Relaxed point defects in Cs2Cu2ThS4 (C2/m)

Each is one defect in a periodic cell, named by the atoms that it adds and removes. Nearby atoms may have rearranged, and its site needn't be the most stable one. Unless it was free, the lattice is the bulk crystal's, which may come from another functional.

One Cu vacancy (Cs16Cu15S32Th8), relaxed in r2SCAN:
71
Lattice="2.5916 8.1841 -7.7547 2.5916 -8.1841 -7.7547 -7.0146 0 -23.2259" pbc="T T T"
Cs -1.209 0 -34.405
S -3.501 -2.032 -32.669
S -3.501 2.032 -32.669
Cu -1.73 -2.04 -31.101
Cu -1.73 2.04 -31.101
Th -4.417 -4.095 -30.985
Th -4.428 0 -30.96
Th -4.417 4.095 -30.985
Cu 0.284 0 -30.866
S -1.883 -4.081 -29.856
S -1.883 4.081 -29.856
S -1.882 0 -29.833
Cs -0.256 -2.06 -27.591
Cs -0.256 2.06 -27.591
Cs -3.804 -4.13 -26.634
Cs -3.804 4.13 -26.634
Cs -3.716 0 -26.477
S -6.091 -2.066 -24.938
S 1.266 0 -24.929
S -6.091 2.066 -24.938
S -2.162 -6.188 -24.385
S -2.162 -2.22 -24.398
S -2.162 2.22 -24.398
S -2.162 6.188 -24.385
Cu -4.28 -2.001 -23.373
Cu -4.28 2.001 -23.373
Th 0.322 -2.04 -23.227
Th -6.999 0 -23.246
Th 0.322 2.04 -23.227
Cu -2.301 -4.166 -23.13
Cu -2.301 4.166 -23.13
S -4.526 0 -22.134
S -0.541 -4.129 -21.533
S -0.353 0 -21.47
S -0.541 4.129 -21.533
Cs -2.809 -1.998 -19.939
Cs -2.809 1.998 -19.939
Cs 1.016 -2.056 -18.883
Cs 1.016 2.056 -18.883
S -1.289 -4.09 -17.178
S -1.281 0 -17.194
S -1.289 4.09 -17.178
S 2.629 0 -16.652
Cu 0.472 -4.09 -15.619
Cu 0.484 0 -15.628
Cu 0.472 4.09 -15.619
Th -2.208 -2.041 -15.499
Th -2.208 2.041 -15.499
Cu 2.49 -2.053 -15.391
Cu 2.49 2.053 -15.391
S 0.327 -6.128 -14.376
S 0.333 -2.042 -14.361
S 0.333 2.042 -14.361
S 0.327 6.128 -14.376
S 4.248 -2.047 -13.828
S -3.131 0 -13.787
S 4.248 2.047 -13.828
Cs 1.957 -4.095 -12.127
Cs 1.961 0 -12.121
Cs 1.957 4.095 -12.127
Cs -1.606 -2.041 -11.108
Cs -1.606 2.041 -11.108
S 0.055 -4.087 -8.891
S 0.046 0 -8.875
S 0.055 4.087 -8.891
Cu -2.13 0 -7.862
Cu -0.102 -2.051 -7.619
Cu -0.102 2.051 -7.619
S 1.667 -2.051 -6.053
S 1.667 2.051 -6.053
Cs -0.626 0 -4.376
